Relaxed crystal structures

CsDySiS4 (P212121), relaxed in r2SCAN+rVV10:
{"group": "P2_12_12_1", "cell": {"a": 17.55, "b": 6.657, "c": 6.302}, "sites": [["Cs", "4a", 0.2187, 0.7601, 0.748], ["Dy", "4a", 0.022, 0.2319, 0.0425], ["Si", "4a", 0.0831, 0.2698, 0.5399], ["S", "4a", 0.1552, 0.2653, 0.8053], ["S", "4a", 0.9699, 0.324, 0.6411], ["S", "4a", 0.0949, 0.004, 0.3535], ["S", "4a", 0.1038, 0.5025, 0.3156]]}

Cs2DyAg3Te4 (Pnma), relaxed in r2SCAN+rVV10:
{"group": "Pnma", "cell": {"a": 17.481, "b": 4.605, "c": 16.089}, "sites": [["Cs", "4c", 0.3782, 0.75, 0.163], ["Cs", "4c", 0.4205, 0.75, 0.4032], ["Dy", "4c", 0.3556, 0.25, 0.7866], ["Ag", "4c", 0.2697, 0.75, 0.9609], ["Ag", "4c", 0.2657, 0.75, 0.5609], ["Ag", "4c", 0.4699, 0.75, 0.9304], ["Te", "4c", 0.3826, 0.25, 0.98], ["Te", "4c", 0.3486, 0.25, 0.5873], ["Te", "4c", 0.4703, 0.75, 0.7569], ["Te", "4c", 0.2359, 0.75, 0.7949]]}

CsDy3Se5 (Pnma), relaxed in r2SCAN+rVV10:
{"group": "Pnma", "cell": {"a": 12.445, "b": 4.138, "c": 21.469}, "sites": [["Cs", "4c", 0.5041, 0.25, 0.1151], ["Dy", "4c", 0.1496, 0.25, 0.1936], ["Dy", "4c", 0.1536, 0.75, 0.0242], ["Dy", "4c", 0.1316, 0.25, 0.8551], ["Se", "4c", 0.2536, 0.25, 0.3069], ["Se", "4c", 0.268, 0.75, 0.1325], ["Se", "4c", 0.2638, 0.25, 0.9666], ["Se", "4c", 1.0181, 0.75, 0.2391], ["Se", "4c", 1.0059, 0.25, 0.0789]]}

CsDyBi2Se5 (Pnma), relaxed in r2SCAN+rVV10:
{"group": "Pnma", "cell": {"a": 12.567, "b": 4.17, "c": 21.616}, "sites": [["Cs", "4c", 0.4978, 0.25, 0.1095], ["Dy", "4c", 0.1393, 0.25, 0.191], ["Bi", "4c", 0.1689, 0.75, 0.0276], ["Bi", "4c", 0.1315, 0.25, 0.8517], ["Se", "4c", 0.2421, 0.25, 0.3074], ["Se", "4c", 0.271, 0.75, 0.14], ["Se", "4c", 0.2896, 0.25, 0.973], ["Se", "4c", 0.0138, 0.75, 0.2444], ["Se", "4c", 0.0114, 0.25, 0.0827]]}

CsDySb2Te5 (Pnma), relaxed in r2SCAN+rVV10:
{"group": "Pnma", "cell": {"a": 13.304, "b": 4.361, "c": 22.781}, "sites": [["Cs", "4c", 0.5006, 0.25, 0.1048], ["Dy", "4c", 0.1389, 0.25, 0.1906], ["Sb", "4c", 0.1664, 0.75, 0.0304], ["Sb", "4c", 0.1258, 0.25, 0.8521], ["Te", "4c", 0.2432, 0.25, 0.3103], ["Te", "4c", 0.2767, 0.75, 0.1387], ["Te", "4c", 0.2822, 0.25, 0.9723], ["Te", "4c", 0.0096, 0.75, 0.2476], ["Te", "4c", 0.0097, 0.25, 0.0815]]}

CsDySb2Te5 (Pnma), relaxed in r2SCAN+rVV10:
{"group": "Pnma", "cell": {"a": 13.069, "b": 4.371, "c": 23.051}, "sites": [["Cs", "4c", 0.5005, 0.25, 0.0998], ["Sb", "4c", 0.1458, 0.25, 0.1899], ["Dy", "4c", 0.1567, 0.75, 0.0223], ["Sb", "4c", 0.1287, 0.25, 0.8467], ["Te", "4c", 0.2386, 0.25, 0.3074], ["Te", "4c", 0.2729, 0.75, 0.136], ["Te", "4c", 0.2825, 0.25, 0.9693], ["Te", "4c", 0.0111, 0.75, 0.2485], ["Te", "4c", 0.0085, 0.25, 0.0772]]}

CsDySb2Se5 (Pnma), relaxed in r2SCAN+rVV10:
{"group": "Pnma", "cell": {"a": 12.466, "b": 4.103, "c": 21.417}, "sites": [["Cs", "4c", 0.5063, 0.25, 0.1079], ["Dy", "4c", 0.1443, 0.25, 0.1912], ["Sb", "4c", 0.1732, 0.75, 0.0296], ["Sb", "4c", 0.1215, 0.25, 0.8513], ["Se", "4c", 0.2528, 0.25, 0.3074], ["Se", "4c", 0.2762, 0.75, 0.1375], ["Se", "4c", 0.2909, 0.25, 0.9773], ["Se", "4c", 0.0135, 0.75, 0.2443], ["Se", "4c", 0.0159, 0.25, 0.084]]}

CsDySb2TeSe4 (Pnma), relaxed in r2SCAN+rVV10:
{"group": "Pnma", "cell": {"a": 12.552, "b": 4.149, "c": 22.046}, "sites": [["Cs", "4c", 0.5087, 0.25, 0.111], ["Dy", "4c", 0.1495, 0.25, 0.1918], ["Sb", "4c", 0.1889, 0.75, 0.0304], ["Sb", "4c", 0.122, 0.25, 0.847], ["Se", "4c", 0.2532, 0.25, 0.3038], ["Se", "4c", 0.2796, 0.75, 0.1396], ["Se", "4c", 0.3039, 0.25, 0.981], ["Se", "4c", 0.0172, 0.75, 0.2421], ["Te", "4c", 0.0111, 0.25, 0.0789]]}

CsDySb2Te5 (Pnma), relaxed in r2SCAN:
{"group": "Pnma", "cell": {"a": 13.433, "b": 4.397, "c": 23.069}, "sites": [["Cs", "4c", 0.5042, 0.25, 0.1073], ["Dy", "4c", 0.1418, 0.25, 0.1895], ["Sb", "4c", 0.1667, 0.75, 0.0302], ["Sb", "4c", 0.1226, 0.25, 0.8507], ["Te", "4c", 0.2481, 0.25, 0.3082], ["Te", "4c", 0.2769, 0.75, 0.1369], ["Te", "4c", 0.2793, 0.25, 0.9726], ["Te", "4c", 0.0143, 0.75, 0.2462], ["Te", "4c", 0.0108, 0.25, 0.0829]]}

CsDySb2Te5 (Pnma), relaxed in r2SCAN+rVV10:
{"group": "Pnma", "cell": {"a": 24.071, "b": 4.353, "c": 12.827}, "sites": [["Cs", "4c", 0.0833, 0.25, 0.1456], ["Dy", "4c", 0.1708, 0.25, 0.8117], ["Sb", "4c", 0.1947, 0.25, 0.4505], ["Sb", "4c", 0.44, 0.25, 0.1125], ["Te", "4c", 0.0466, 0.25, 0.786], ["Te", "4c", 0.0688, 0.25, 0.4456], ["Te", "4c", 0.3005, 0.25, 0.7954], ["Te", "4c", 0.3179, 0.25, 0.1386], ["Te", "4c", 0.3214, 0.25, 0.4738]]}

CsDySb2Te5 (Pnma), relaxed in r2SCAN+rVV10:
{"group": "Pnma", "cell": {"a": 24.225, "b": 4.357, "c": 12.602}, "sites": [["Cs", "4c", 0.082, 0.25, 0.1318], ["Sb", "4c", 0.1724, 0.25, 0.7928], ["Sb", "4c", 0.1973, 0.25, 0.4401], ["Dy", "4c", 0.4448, 0.25, 0.1096], ["Te", "4c", 0.0474, 0.25, 0.7854], ["Te", "4c", 0.0676, 0.25, 0.4387], ["Te", "4c", 0.3008, 0.25, 0.7811], ["Te", "4c", 0.3179, 0.25, 0.1222], ["Te", "4c", 0.3193, 0.25, 0.4605]]}
